Relaxed structures: Fm-3m PaN(100) on Pm-3m PrHg(100)

5 cells of PaN(100) on 4 of PrHg(100), with [031] along [010]; the film is strained by −2.0% and −2.0% in the plane and +1.9% along its normal. The learned potential PET-MAD placed the film on the substrate, for up to three pairs of terminations. DFT then relaxed up to 6 Å on each side of the interface, with the rest of the substrate held and the rest of the film rigid, and the same atoms of each slab alone.

The interface (16 Hg, 25 N, 25 Pa and 16 Pr atoms), relaxed in r2SCAN+rVV10:
82
Lattice="7.6502 0 0 0 7.6502 0 0 0 40.32" pbc="T T F"
Hg 1.92 1.903 6.892
Hg 5.745 1.903 6.892
Hg 1.92 5.728 6.892
Hg 5.745 5.728 6.892
Pr 0.006 3.817 8.704
Pr 3.831 3.817 8.704
Pr 0.006 7.643 8.704
Pr 3.831 7.643 8.704
Hg 1.922 1.915 10.681
Hg 5.747 1.915 10.681
Hg 1.922 5.74 10.681
Hg 5.747 5.74 10.681
Pr 0 0 12.687
Pr 3.825 0 12.687
Pr 0 3.825 12.687
Pr 3.825 3.825 12.687
Hg 1.913 1.913 14.6
Hg 5.738 1.913 14.6
Hg 1.913 5.738 14.6
Hg 5.738 5.738 14.6
Pr 0.07 3.791 16.539
Pr 3.87 3.888 16.538
Pr 3.758 0.074 16.607
Pr 7.597 7.558 16.606
Hg 1.893 1.969 18.181
Hg 5.706 5.674 18.187
Hg 5.855 1.937 18.635
Hg 2.058 5.737 18.912
Pr 0.511 0.608 20.538
Pr 3.533 3.203 20.505
Pr 7.164 4.261 20.512
Pr 4.566 7.281 20.534
N 0.481 1.155 23.129
Pa 5.845 1.947 23.134
N 3.551 2.737 23.118
N 6.633 4.234 23.119
N 5.051 7.304 23.129
Pa 2.766 0.427 23.238
Pa 1.27 3.464 23.232
Pa 4.322 5.02 23.232
Pa 7.359 6.517 23.238
N 2.02 5.769 23.34
N 5.842 1.944 25.626
N 2.78 0.41 25.674
Pa 0.481 1.182 25.668
Pa 3.556 2.71 25.667
N 1.256 3.482 25.669
Pa 6.607 4.232 25.667
N 4.307 5.009 25.67
Pa 2.018 5.77 25.716
N 7.38 6.532 25.672
Pa 5.079 7.307 25.669
Pa 2.784 0.416 28.149
N 0.488 1.181 28.149
Pa 5.844 1.946 28.149
N 3.549 2.711 28.149
Pa 1.254 3.476 28.149
N 6.609 4.241 28.149
Pa 4.314 5.006 28.149
N 2.019 5.771 28.149
Pa 7.374 6.536 28.149
N 5.079 7.301 28.149
Pa 0.489 1.178 30.637
Pa 3.549 2.708 30.637
Pa 6.609 4.238 30.637
Pa 2.019 5.768 30.637
Pa 5.079 7.298 30.637
N 2.779 0.419 30.734
N 5.839 1.949 30.734
N 1.249 3.479 30.734
N 4.309 5.009 30.734
N 7.369 6.54 30.734
Pa 2.782 0.417 33.068
N 0.471 1.187 33.133
Pa 5.842 1.947 33.068
N 3.531 2.717 33.133
Pa 1.252 3.477 33.068
N 6.591 4.247 33.133
Pa 4.312 5.007 33.068
N 2.001 5.777 33.133
Pa 7.372 6.537 33.068
N 5.061 7.307 33.133

The strained slab of Fm-3m PaN(100) alone (25 N and 25 Pa atoms), relaxed in r2SCAN+rVV10:
50
Lattice="7.6502 0 0 0 7.6502 0 0 0 23.04" pbc="T T F"
N 0.565 1.198 6.51
N 3.625 2.728 6.51
N 6.685 4.258 6.51
N 2.095 5.788 6.51
N 5.155 7.318 6.51
Pa 2.86 0.433 6.606
Pa 5.92 1.963 6.606
Pa 1.33 3.493 6.606
Pa 4.391 5.023 6.606
Pa 7.45 6.553 6.606
N 2.861 0.432 9.022
N 5.921 1.962 9.022
N 1.331 3.493 9.022
N 4.391 5.023 9.022
N 7.451 6.553 9.022
Pa 0.566 1.198 9.055
Pa 3.626 2.728 9.055
Pa 6.686 4.258 9.055
Pa 2.096 5.788 9.055
Pa 5.156 7.318 9.055
Pa 2.861 0.432 11.518
N 0.566 1.197 11.518
Pa 5.921 1.962 11.518
N 3.626 2.727 11.518
Pa 1.331 3.492 11.518
N 6.686 4.258 11.518
Pa 4.391 5.022 11.518
N 2.096 5.787 11.518
Pa 7.451 6.552 11.518
N 5.156 7.318 11.518
Pa 0.567 1.195 14.006
Pa 3.627 2.725 14.006
Pa 6.687 4.255 14.006
Pa 2.097 5.785 14.006
Pa 5.157 7.315 14.006
N 2.856 0.436 14.103
N 5.916 1.966 14.103
N 1.326 3.496 14.103
N 4.386 5.026 14.103
N 7.446 6.556 14.103
Pa 2.859 0.434 16.437
Pa 5.92 1.964 16.437
Pa 1.329 3.494 16.437
Pa 4.389 5.024 16.437
Pa 7.45 6.554 16.437
N 0.548 1.203 16.503
N 3.609 2.733 16.503
N 6.669 4.263 16.503
N 2.079 5.793 16.503
N 5.139 7.324 16.503

The interface (16 Hg, 25 N, 25 Pa and 16 Pr atoms), relaxed in r2SCAN+rVV10:
82
Lattice="7.6502 0 0 0 7.6502 0 0 0 40.32" pbc="T T F"
Pr 0.007 3.817 7.143
Pr 3.832 3.817 7.143
Pr 0.007 7.643 7.143
Pr 3.832 7.643 7.143
Hg 1.919 1.908 8.917
Hg 5.745 1.908 8.917
Hg 1.919 5.733 8.917
Hg 5.745 5.733 8.917
Pr 0 3.823 11.037
Pr 3.826 3.823 11.037
Pr 0 7.648 11.037
Pr 3.826 7.648 11.037
Hg 1.913 1.913 12.975
Hg 5.738 1.913 12.975
Hg 1.913 5.738 12.975
Hg 5.738 5.738 12.975
Pr 0 0 14.887
Pr 3.825 0 14.887
Pr 0 3.825 14.887
Pr 3.825 3.825 14.887
Hg 2.19 2.178 17.029
Hg 5.483 2.182 17.022
Hg 2.186 5.465 17.03
Hg 5.48 5.468 17.023
Pr 0.012 7.649 18.07
Pr 0.008 3.822 18.768
Pr 3.837 7.648 18.76
Pr 3.842 3.824 20.056
Hg 1.592 1.605 20.303
Hg 6.053 1.571 20.306
Hg 6.085 6.045 20.302
Hg 1.619 6.069 20.3
Pa 0.029 0.002 22.923
N 3.853 3.827 22.851
Pa 3.132 1.524 23.059
Pa 6.158 3.109 23.058
Pa 1.551 4.551 23.063
Pa 4.575 6.132 23.062
N 5.443 0.736 23.253
N 0.761 2.242 23.253
N 6.946 5.413 23.251
N 2.271 6.92 23.25
N 0.03 0.004 25.459
N 3.085 1.526 25.548
N 6.159 3.057 25.548
Pa 5.39 0.772 25.609
Pa 0.798 2.294 25.609
Pa 3.855 3.829 25.552
N 1.552 4.599 25.551
Pa 6.912 5.363 25.609
N 4.626 6.133 25.551
Pa 2.321 6.886 25.609
Pa 0.03 0.004 28.062
N 5.386 0.769 28.062
Pa 3.09 1.534 28.062
N 0.795 2.299 28.062
Pa 6.151 3.064 28.062
N 3.855 3.829 28.062
Pa 1.56 4.594 28.062
N 6.915 5.359 28.062
Pa 4.62 6.124 28.062
N 2.325 6.889 28.062
N 0.025 0.008 30.648
Pa 5.386 0.767 30.55
N 3.085 1.538 30.648
Pa 0.796 2.297 30.55
N 6.145 3.068 30.648
Pa 3.856 3.827 30.55
N 1.555 4.598 30.648
Pa 6.916 5.357 30.55
N 4.615 6.128 30.648
Pa 2.326 6.887 30.55
Pa 0.029 0.006 32.981
N 5.368 0.775 33.047
Pa 3.089 1.536 32.981
N 0.778 2.305 33.047
Pa 6.149 3.066 32.981
N 3.838 3.835 33.047
Pa 1.559 4.596 32.981
N 6.898 5.365 33.047
Pa 4.619 6.126 32.981
N 2.308 6.895 33.047
